Relaxed structures: Fm-3m Mg2Si(111) on Fd-3m C(111)

1 cell of Mg2Si(111) on 3 of C(111), with [1-10] along [1-21]; the film is strained by −2.5% and −2.5% in the plane and +1.3% along its normal. The learned potential PET-MAD placed the film on the substrate, for up to three pairs of terminations. DFT then relaxed up to 6 Å on each side of the interface, with the rest of the substrate held and the rest of the film rigid, and the same atoms of each slab alone.

The interface (42 C, 3 H, 14 Mg and 7 Si atoms), relaxed in r2SCAN+rVV10:
66
Lattice="0 4.3586 0 -3.7747 -2.1793 0 0 0 53.76" pbc="T T F"
H -3.773 0.726 7.361
H -1.257 0.726 7.361
H -2.515 2.905 7.361
C -3.774 0.726 8.461
C -1.258 0.726 8.461
C -2.516 2.905 8.461
C -3.774 -0.727 8.945
C -2.516 1.452 8.945
C -1.258 3.632 8.945
C -2.516 1.452 10.487
C 0 1.452 10.487
C -1.258 3.632 10.487
C -2.516 0 11
C -3.774 2.179 11
C -1.258 2.179 11
C -2.516 0 12.537
C 0 0 12.537
C -1.258 2.179 12.537
C -2.516 -1.453 13.051
C -1.258 0.726 13.051
C 0 2.906 13.051
C -2.516 -1.453 14.592
C -1.258 0.726 14.592
C 0 2.906 14.592
C -1.258 -0.726 15.106
C -2.516 1.453 15.106
C 0 1.453 15.106
C -1.258 -0.726 16.647
C -2.516 1.453 16.647
C 0 1.453 16.647
C -2.516 0 17.16
C 0 0 17.16
C -1.258 2.179 17.16
C -2.515 0.001 18.709
C -1.26 2.18 18.709
C -0.001 4.357 18.709
C -2.522 -1.453 19.209
C -3.772 0.722 19.209
C -1.255 0.732 19.208
C -1.265 0.726 20.805
C -2.514 2.906 20.813
C -0.004 2.913 20.81
C -1.262 -0.723 21.231
C -2.519 1.455 21.162
C -0.004 1.455 21.299
Mg -1.267 3.622 23.311
Si -0.009 1.44 23.387
Mg -2.523 1.445 24.449
Mg -0.004 1.454 26.216
Si -2.519 1.458 27.18
Mg -1.261 -0.721 28.117
Mg -2.519 1.458 29.943
Si -1.26 -0.721 30.881
Mg -0.003 1.458 31.816
Mg -1.261 -0.721 33.642
Si -0.002 1.458 34.58
Mg -2.519 1.458 35.515
Mg -0.003 1.458 37.341
Si -2.518 1.458 38.279
Mg -1.261 -0.721 39.214
Mg -2.519 1.458 41.04
Si -1.26 -0.721 41.954
Mg -0.002 1.458 42.909
Mg -1.259 -0.722 44.691
Si -0.002 1.458 45.694
Mg -2.518 1.458 46.457

The slab of Fd-3m C(111) alone (42 C and 3 H atoms), relaxed in r2SCAN+rVV10:
45
Lattice="0 4.3586 0 -3.7747 -2.1793 0 0 0 28" pbc="T T F"
H -3.773 0.726 7.023
H -1.257 0.726 7.023
H -2.515 2.905 7.023
C -3.774 0.726 8.123
C -1.258 0.726 8.123
C -2.516 2.905 8.123
C -3.774 -0.727 8.608
C -2.516 1.452 8.608
C -1.258 3.632 8.608
C -2.516 1.452 10.15
C 0 1.452 10.15
C -1.258 3.632 10.15
C -2.516 0 10.662
C -3.774 2.179 10.662
C -1.258 2.179 10.662
C -2.516 0 12.2
C 0 0 12.2
C -1.258 2.179 12.2
C -2.516 -1.453 12.713
C -1.258 0.726 12.713
C 0 2.906 12.713
C -2.516 -1.453 14.254
C -1.258 0.726 14.254
C 0 2.906 14.254
C -1.258 -0.726 14.768
C -2.516 1.453 14.768
C 0 1.453 14.768
C -1.258 -0.726 16.309
C -2.516 1.453 16.309
C 0 1.453 16.309
C -2.516 0 16.823
C 0 0 16.823
C -1.258 2.179 16.823
C -3.77 -2.173 18.38
C -2.511 0.006 18.38
C -1.255 2.183 18.38
C -2.511 -1.448 18.859
C -3.77 0.732 18.858
C -1.253 0.731 18.864
C -2.502 2.889 20.55
C -3.763 0.711 20.55
C -1.244 0.713 20.55
C -3.758 -0.743 20.817
C -2.502 1.435 20.817
C -1.244 3.617 20.817

The strained slab of Fm-3m Mg2Si(111) alone (14 Mg and 7 Si atoms), relaxed in r2SCAN+rVV10:
21
Lattice="0 4.3586 0 -3.7747 -2.1793 0 0 0 38.4" pbc="T T F"
Mg -1.265 -0.722 7.325
Si -0.007 1.457 8.065
Mg -2.523 1.457 9.058
Mg -0.005 1.458 10.861
Si -2.522 1.458 11.805
Mg -1.263 -0.721 12.736
Mg -2.521 1.458 14.562
Si -1.262 -0.721 15.5
Mg -0.005 1.458 16.435
Mg -1.263 -0.721 18.261
Si -0.004 1.458 19.199
Mg -2.521 1.458 20.134
Mg -0.004 1.458 21.96
Si -2.52 1.458 22.898
Mg -1.263 -0.721 23.833
Mg -2.521 1.458 25.659
Si -1.262 -0.721 26.573
Mg -0.003 1.458 27.528
Mg -1.261 -0.721 29.309
Si -0.003 1.458 30.314
Mg -2.519 1.459 31.076
